Relaxed structures: CdBr2 on BiTeI

In the stack, the two sheets are strained by up to about 3% to share a cell.

The stack (Bi7Br18Cd9I7Te7), relaxed in r2SCAN+rVV10:
48
Lattice="11.7401 0 0 -5.87 10.1672 0 0 0 24.5592" pbc="T T F"
Te 2.515 0.485 7.038
Te 10.063 1.936 7.038
Te 5.87 3.389 7.039
Te 1.677 4.842 7.038
Te -2.516 6.293 7.038
Te 5.032 7.747 7.038
Te 0.838 9.199 7.037
Bi -0.001 0.001 8.71
Bi 7.549 1.452 8.709
Bi 3.353 2.902 8.709
Bi -0.837 4.357 8.711
Bi 6.708 5.811 8.707
Bi 2.514 7.263 8.711
Bi -1.678 8.714 8.712
I 5.02 0.965 10.747
I 8.389 3.861 10.737
I 4.193 5.337 10.731
I 0.834 2.423 10.76
I 0.002 6.779 10.762
I -4.183 8.232 10.752
I 3.355 9.683 10.759
Br 2.272 1.294 14.361
Br 6.193 1.303 14.377
Br 10.095 1.305 14.359
Br 0.311 4.687 14.359
Br 4.224 4.678 14.394
Br 8.133 4.701 14.387
Br -1.649 8.081 14.359
Br 2.264 8.073 14.36
Br 6.168 8.077 14.371
Cd 0.31 0.172 15.978
Cd 4.222 0.169 15.981
Cd 8.14 0.169 15.979
Cd -1.644 3.558 15.981
Cd 2.264 3.557 15.983
Cd 6.181 3.558 15.99
Cd 0.31 6.947 15.978
Cd -3.603 6.951 15.984
Cd 4.222 6.95 15.983
Br 0.311 2.429 17.595
Br 4.222 2.426 17.599
Br 8.138 2.43 17.597
Br -1.644 5.818 17.597
Br 2.265 5.819 17.597
Br 6.18 5.819 17.599
Br -3.604 9.207 17.596
Br 0.309 9.207 17.594
Br 4.223 9.208 17.596
